Relaxed structures: R3m InSe(0001) on P4mm BaTiO3(100)

6 cells of InSe(0001) on 5 of BaTiO3(100), with [1-210] along [010]; the film is strained by −1.1% and −3.4% in the plane and +1.7% along its normal. The learned potential PET-MAD placed the film on the substrate, for up to three pairs of terminations. DFT then relaxed up to 6 Å on each side of the interface, with the rest of the substrate held and the rest of the film rigid, and the same atoms of each slab alone.

The interface (25 Ba, 36 In, 75 O, 36 Se and 25 Ti atoms), relaxed in r2SCAN+rVV10:
197
Lattice="3.9762 0 0 0 20.1895 0 0 0 57.6" pbc="T T F"
O 0.096 1.929 6.928
O 0.096 5.967 6.928
O 0.096 10.005 6.928
O 0.096 14.043 6.928
O 0.096 18.081 6.928
O 2.035 3.887 6.95
O 2.035 7.925 6.95
O 2.035 11.963 6.95
O 2.035 16.001 6.95
O 2.035 20.039 6.95
Ti 1.912 2.096 7.061
Ti 1.912 6.134 7.061
Ti 1.912 10.172 7.061
Ti 1.912 14.21 7.061
Ti 1.912 18.248 7.061
Ba 3.957 0.009 8.861
O 2.011 1.966 8.941
Ba 3.957 4.047 8.861
O 2.011 6.004 8.941
Ba 3.957 8.085 8.861
O 2.011 10.042 8.941
Ba 3.957 12.122 8.861
O 2.011 14.08 8.941
Ba 3.957 16.16 8.861
O 2.011 18.118 8.941
O 0.048 1.962 10.928
Ti 1.919 2.101 10.946
O 2.007 3.935 10.931
O 0.048 6 10.928
Ti 1.919 6.139 10.946
O 2.007 7.973 10.931
O 0.048 10.038 10.928
Ti 1.919 10.177 10.946
O 2.007 12.011 10.931
O 0.048 14.076 10.928
Ti 1.919 14.215 10.946
O 2.007 16.049 10.931
O 0.048 18.114 10.928
Ti 1.919 18.253 10.946
O 2.007 20.087 10.931
Ba 0 0.013 12.914
O 1.988 1.974 12.914
Ba 0 4.051 12.914
O 1.988 6.012 12.914
Ba 0 8.088 12.914
O 1.988 10.05 12.914
Ba 0 12.126 12.914
O 1.988 14.088 12.914
Ba 0 16.164 12.914
O 1.988 18.126 12.914
O 0 1.974 14.902
Ti 1.988 2.087 14.902
O 1.988 3.953 14.902
O 0 6.012 14.902
Ti 1.988 6.125 14.902
O 1.988 7.991 14.902
O 0 10.05 14.902
Ti 1.988 10.163 14.902
O 1.988 12.029 14.902
O 0 14.088 14.902
Ti 1.988 14.201 14.902
O 1.988 16.067 14.902
O 0 18.126 14.902
Ti 1.988 18.239 14.902
O 1.988 20.105 14.902
Ba 0 0.013 16.89
O 1.988 1.974 16.89
Ba 0 4.051 16.89
O 1.988 6.012 16.89
Ba 0 8.088 16.89
O 1.988 10.05 16.89
Ba 0 12.126 16.89
O 1.988 14.088 16.89
Ba 0 16.164 16.89
O 1.988 18.126 16.89
O 0 1.974 18.878
Ti 1.988 2.087 18.878
O 1.988 3.953 18.878
O 0 6.012 18.878
Ti 1.988 6.125 18.878
O 1.988 7.991 18.878
O 0 10.05 18.878
Ti 1.988 10.163 18.878
O 1.988 12.029 18.878
O 0 14.088 18.878
Ti 1.988 14.201 18.878
O 1.988 16.067 18.878
O 0 18.126 18.878
Ti 1.988 18.239 18.878
O 1.988 20.105 18.878
Ba 3.974 0.011 20.845
O 1.988 1.975 20.844
Ba 3.975 4.045 20.845
O 1.991 6.012 20.844
Ba 3.975 8.089 20.845
O 1.989 10.05 20.845
Ba 3.975 12.122 20.846
O 1.989 14.084 20.841
Ba 0 16.162 20.843
O 1.991 18.129 20.842
O 0.001 1.986 22.878
Ti 1.983 2.068 22.905
O 1.99 3.973 22.879
O 0.008 6.025 22.869
Ti 1.981 6.109 22.894
O 1.991 8.012 22.88
O 0.004 10.06 22.88
Ti 1.978 10.146 22.908
O 1.988 12.048 22.884
O 0.002 14.091 22.871
Ti 1.987 14.179 22.899
O 1.992 16.085 22.868
O 0.009 18.146 22.868
Ti 1.976 18.229 22.9
O 1.989 20.131 22.882
Ba 0.003 16.167 24.73
Ba 3.966 0.021 24.773
O 1.986 1.972 24.791
Ba 0 4.054 24.754
O 2 6.009 24.781
Ba 3.972 8.089 24.759
O 1.988 10.049 24.792
Ba 3.97 12.127 24.772
O 1.991 14.09 24.783
O 1.996 18.125 24.782
Se 3.648 2.758 28.118
Se 1.66 6.119 28.053
Se 3.648 9.483 28.111
Se 1.675 12.837 28.09
Se 1.675 19.587 28.082
Se 3.637 16.214 28.179
In 1.659 1.656 29.431
In 3.651 5.049 29.426
In 1.657 8.364 29.427
In 3.665 11.743 29.441
In 3.663 18.512 29.439
In 1.65 15.075 29.456
In 1.664 1.654 32.212
In 3.651 5.018 32.21
In 1.665 8.378 32.209
In 3.652 11.741 32.218
In 1.664 15.104 32.225
In 3.652 18.481 32.218
Se 3.652 2.75 33.528
Se 1.664 6.115 33.528
Se 3.652 9.48 33.528
Se 1.664 12.845 33.528
Se 3.652 16.21 33.528
Se 1.664 19.575 33.528
Se 3.651 0.499 36.679
Se 1.663 3.864 36.679
Se 3.651 7.229 36.679
Se 1.663 10.594 36.679
Se 3.651 13.959 36.679
Se 1.663 17.324 36.679
In 3.651 2.76 37.998
In 1.663 6.125 37.998
In 3.651 9.49 37.998
In 1.663 12.855 37.998
In 3.651 16.22 37.998
In 1.663 19.585 37.998
In 3.652 2.768 40.781
In 1.664 6.133 40.781
In 3.652 9.498 40.781
In 1.664 12.863 40.781
In 3.652 16.228 40.781
In 1.664 19.593 40.781
Se 3.652 0.507 42.1
Se 1.664 3.872 42.1
Se 3.652 7.237 42.1
Se 1.664 10.602 42.1
Se 3.652 13.966 42.1
Se 1.664 17.331 42.1
Se 1.663 1.621 45.252
Se 3.651 4.986 45.252
Se 1.663 8.351 45.252
Se 3.651 11.716 45.252
Se 1.663 15.081 45.252
Se 3.651 18.445 45.252
In 3.651 0.517 46.571
In 1.663 3.882 46.571
In 3.651 7.247 46.571
In 1.663 10.612 46.571
In 3.651 13.977 46.571
In 1.663 17.341 46.571
In 3.66 0.522 49.358
In 1.672 3.886 49.358
In 3.66 7.252 49.358
In 1.672 10.616 49.358
In 3.66 13.981 49.358
In 1.672 17.346 49.358
Se 1.671 1.622 50.677
Se 3.659 4.987 50.677
Se 1.671 8.352 50.677
Se 3.659 11.717 50.677
Se 1.671 15.082 50.677
Se 3.659 18.447 50.677

The strained slab of R3m InSe(0001) alone (36 In and 36 Se atoms), relaxed in r2SCAN+rVV10:
72
Lattice="3.9762 0 0 0 20.1895 0 0 0 35.84" pbc="T T F"
Se 3.654 2.761 6.635
Se 1.666 6.126 6.635
Se 3.654 9.491 6.635
Se 1.666 12.856 6.635
Se 3.654 16.221 6.635
Se 1.666 19.586 6.635
In 1.666 1.661 7.954
In 3.654 5.026 7.954
In 1.666 8.391 7.954
In 3.654 11.756 7.954
In 1.666 15.121 7.954
In 3.654 18.486 7.954
In 1.66 1.656 10.739
In 3.648 5.021 10.739
In 1.66 8.385 10.739
In 3.648 11.75 10.739
In 1.66 15.115 10.739
In 3.648 18.48 10.739
Se 3.647 2.756 12.056
Se 1.659 6.12 12.056
Se 3.647 9.485 12.056
Se 1.659 12.85 12.056
Se 3.647 16.215 12.056
Se 1.659 19.58 12.056
Se 3.647 0.505 15.208
Se 1.658 3.87 15.208
Se 3.647 7.235 15.208
Se 1.658 10.6 15.208
Se 3.647 13.964 15.208
Se 1.658 17.329 15.208
In 3.646 2.766 16.527
In 1.658 6.131 16.527
In 3.646 9.495 16.527
In 1.658 12.86 16.527
In 3.646 16.225 16.527
In 1.658 19.59 16.527
In 3.648 2.774 19.309
In 1.66 6.139 19.309
In 3.648 9.504 19.309
In 1.66 12.868 19.309
In 3.648 16.233 19.309
In 1.66 19.598 19.309
Se 3.647 0.512 20.628
Se 1.659 3.877 20.628
Se 3.647 7.242 20.628
Se 1.659 10.607 20.628
Se 3.647 13.972 20.628
Se 1.659 17.337 20.628
Se 1.658 1.626 23.78
Se 3.647 4.991 23.78
Se 1.658 8.356 23.78
Se 3.647 11.721 23.78
Se 1.658 15.086 23.78
Se 3.647 18.451 23.78
In 3.646 0.522 25.099
In 1.658 3.887 25.099
In 3.646 7.252 25.099
In 1.658 10.617 25.099
In 3.646 13.982 25.099
In 1.658 17.347 25.099
In 3.655 0.527 27.886
In 1.667 3.892 27.886
In 3.655 7.257 27.886
In 1.667 10.622 27.886
In 3.655 13.987 27.886
In 1.667 17.352 27.886
Se 1.667 1.628 29.205
Se 3.655 4.993 29.205
Se 1.667 8.357 29.205
Se 3.655 11.722 29.205
Se 1.667 15.087 29.205
Se 3.655 18.452 29.205
